Relaxed crystal structures

PtWSe4 (P-3m1), relaxed in r2SCAN+rVV10:
{"group": "P-3m1", "cell": {"a": 3.534, "c": 13.446}, "sites": [["Pt", "1a", 0, 0, 0], ["W", "1b", 0, 0, 0.5], ["Se", "2d", "1/3", "2/3", 0.1051], ["Se", "2d", "1/3", "2/3", 0.3837]]}

PtWSe4 (P3m1), relaxed in r2SCAN+rVV10:
{"group": "P3m1", "cell": {"a": 3.479, "c": 12.469}, "sites": [["Pt", "1a", 0, 0, 0], ["Se", "1b", "1/3", "2/3", 0.1159], ["Se", "1c", "2/3", "1/3", 0.8841], ["W", "1b", "1/3", "2/3", 0.5019], ["Se", "1a", 0, 0, 0.373], ["Se", "1a", 0, 0, 0.6307]]}

PtWSe4 (P312), relaxed in r2SCAN+rVV10:
{"group": "P312", "cell": {"a": 6.531, "c": 41.442}, "sites": [["Pt", "2g", 0, 0, 0.0622], ["Pt", "2h", "1/3", "2/3", 0.0621], ["Pt", "2i", "2/3", "1/3", 0.0622], ["Pt", "2g", 0, 0, 0.1866], ["Pt", "2h", "1/3", "2/3", 0.186], ["Pt", "2i", "2/3", "1/3", 0.1867], ["Se", "6l", 0.6668, 0.0001, 0.0314], ["Se", "6l", 0.3333, -0.0003, 0.093], ["Se", "6l", 0.6682, 0.0017, 0.1558], ["Se", "6l", 0.333, -0.0031, 0.2175], ["W", "2i", "2/3", "1/3", 0.3406], ["W", "6l", 0.1676, 0.834, 0.3406], ["Se", "2h", "1/3", "2/3", 0.2999], ["Se", "6l", 0.8318, 0.165, 0.3002], ["Se", "2h", "1/3", "2/3", 0.3811], ["Se", "6l", 0.8327, 0.1659, 0.3811], ["W", "1d", "1/3", "2/3", 0.5], ["W", "3k", 0.8333, 0.1667, 0.5], ["Se", "2i", "2/3", "1/3", 0.4595], ["Se", "6l", 0.1667, 0.8333, 0.4595]]}

PtWSe4 (P21/m), relaxed in r2SCAN+rVV10:
{"group": "P2_1/m", "cell": {"a": 12.399, "b": 3.523, "c": 8.543, "beta": 136.36}, "sites": [["W", "2e", 0.0971, 0.25, 0.0157], ["Pt", "2e", 0.3702, 0.75, 0.0053], ["Se", "2e", 0.1965, 0.75, 0.3087], ["Se", "2e", 0.3923, 0.25, 0.2333], ["Se", "2e", 0.6544, 0.75, 0.2252], ["Se", "2e", 0.9137, 0.25, 0.2232]]}

PtWSe4 (Cm), relaxed in r2SCAN+rVV10:
{"group": "Cm", "cell": {"a": 13.656, "b": 10.6, "c": 6.158, "beta": 117.72}, "sites": [["W", "2a", 0, 0, 0.4226], ["W", "4b", 0.0046, 0.1358, 0.0386], ["Pt", "2a", 0.5128, 0, -0.0043], ["Pt", "4b", 0.0052, 0.3235, 0.4902], ["Se", "2a", 0.1591, 0, 0.3297], ["Se", "4b", 0.1258, 0.3254, 0.2778], ["Se", "4b", 0.1193, 0.1548, 0.7849], ["Se", "2a", 0.6158, 0, 0.7555], ["Se", "2a", 0.8814, 0, 0.6823], ["Se", "4b", 0.899, 0.3227, 0.7287], ["Se", "4b", 0.8633, 0.1667, 0.1808], ["Se", "2a", 0.397, 0, 0.2075]]}

PtWSe4 (P42/mcm), relaxed in r2SCAN+rVV10:
{"group": "P4_2/mcm", "cell": {"a": 5.458, "c": 11.723}, "sites": [["Pt", "2a", 0, 0, 0], ["W", "2b", 0, 0, 0.25], ["Se", "8o", 0.2454, 0.2454, 0.1349]]}

PtWSe4 (P312), relaxed in r2SCAN+rVV10:
{"group": "P312", "cell": {"a": 6.514, "c": 43.531}, "sites": [["Pt", "2g", 0, 0, 0.0597], ["Pt", "2h", "1/3", "2/3", 0.0592], ["Pt", "2i", "2/3", "1/3", 0.0598], ["Pt", "2g", 0, 0, 0.3534], ["Pt", "2h", "1/3", "2/3", 0.3541], ["Pt", "2i", "2/3", "1/3", 0.3526], ["Se", "6l", 0.6679, 0.0014, 0.0303], ["Se", "6l", 0.333, -0.0028, 0.0892], ["Se", "6l", 0.6634, -0.0057, 0.3239], ["Se", "6l", 0.3366, 0.0057, 0.3829], ["W", "2i", "2/3", "1/3", 0.2067], ["W", "6l", 0.1669, 0.8331, 0.2067], ["Se", "2h", "1/3", "2/3", 0.1679], ["Se", "6l", 0.8325, 0.1657, 0.1682], ["Se", "2h", "1/3", "2/3", 0.2455], ["Se", "6l", 0.8344, 0.1676, 0.2453], ["W", "1d", "1/3", "2/3", 0.5], ["W", "3k", 0.8331, 0.1669, 0.5], ["Se", "2i", "2/3", "1/3", 0.4612], ["Se", "6l", 0.1657, 0.8325, 0.4614]]}

PtWSe4 (P312), relaxed in rev-vdW-DF2:
{"group": "P312", "cell": {"a": 6.569, "c": 40.755}, "sites": [["Pt", "2g", 0, 0, 0.0611], ["Pt", "2h", "1/3", "2/3", 0.061], ["Pt", "2i", "2/3", "1/3", 0.0611], ["Pt", "2g", 0, 0, 0.1836], ["Pt", "2h", "1/3", "2/3", 0.1829], ["Pt", "2i", "2/3", "1/3", 0.1838], ["Se", "6l", 0.6668, 0.0001, 0.0295], ["Se", "6l", 0.3333, -0.0003, 0.0927], ["Se", "6l", 0.6683, 0.0018, 0.1521], ["Se", "6l", 0.3329, -0.0036, 0.2153], ["W", "2i", "2/3", "1/3", 0.339], ["W", "6l", 0.1677, 0.8341, 0.3389], ["Se", "2h", "1/3", "2/3", 0.2972], ["Se", "6l", 0.8316, 0.1649, 0.2975], ["Se", "2h", "1/3", "2/3", 0.3805], ["Se", "6l", 0.8326, 0.1659, 0.3805], ["W", "1d", "1/3", "2/3", 0.5], ["W", "3k", 0.8333, 0.1667, 0.5], ["Se", "2i", "2/3", "1/3", 0.4585], ["Se", "6l", 0.1667, 0.8333, 0.4585]]}

PtWSe4 (P312), relaxed in rev-vdW-DF2:
{"group": "P312", "cell": {"a": 6.548, "c": 43.066}, "sites": [["Pt", "2g", 0, 0, 0.0586], ["Pt", "2h", "1/3", "2/3", 0.058], ["Pt", "2i", "2/3", "1/3", 0.0587], ["Pt", "2g", 0, 0, 0.353], ["Pt", "2h", "1/3", "2/3", 0.354], ["Pt", "2i", "2/3", "1/3", 0.352], ["Se", "6l", 0.668, 0.0015, 0.0286], ["Se", "6l", 0.333, -0.0031, 0.0887], ["Se", "6l", 0.6628, -0.0069, 0.3229], ["Se", "6l", 0.3372, 0.0069, 0.383], ["W", "2i", "2/3", "1/3", 0.206], ["W", "6l", 0.1669, 0.833, 0.206], ["Se", "2h", "1/3", "2/3", 0.1664], ["Se", "6l", 0.8325, 0.1656, 0.1667], ["Se", "2h", "1/3", "2/3", 0.2456], ["Se", "6l", 0.8344, 0.1676, 0.2453], ["W", "1d", "1/3", "2/3", 0.5], ["W", "3k", 0.833, 0.167, 0.5], ["Se", "2i", "2/3", "1/3", 0.4604], ["Se", "6l", 0.1656, 0.8324, 0.4607]]}

PtWSe4 (C2/m), relaxed in r2SCAN+rVV10:
{"group": "C2/m", "cell": {"a": 13.246, "b": 3.517, "c": 33.203, "beta": 97.32}, "sites": [["Pt", "4i", 0.0996, 0, 0.1277], ["Pt", "4i", 0.3026, 0, 0.9581], ["Pt", "4i", 0.3636, 0, 0.3753], ["W", "4i", 0.0424, 0, 0.7179], ["W", "4i", 0.2297, 0, 0.5313], ["W", "4i", 0.4999, 0, 0.2196], ["Se", "4i", 0.0103, 0, 0.6373], ["Se", "4i", 0.0681, 0, 0.0508], ["Se", "4i", 0.1342, 0, 0.2033], ["Se", "4i", 0.1313, 0, 0.4612], ["Se", "4i", 0.1389, 0, 0.7884], ["Se", "4i", 0.2625, 0, 0.6119], ["Se", "4i", 0.2725, 0, 0.8824], ["Se", "4i", 0.3241, 0, 0.2995], ["Se", "4i", 0.3274, 0, 0.0345], ["Se", "4i", 0.4035, 0, 0.451], ["Se", "4i", 0.4035, 0, 0.7099], ["Se", "4i", 0.4722, 0, 0.1384]]}
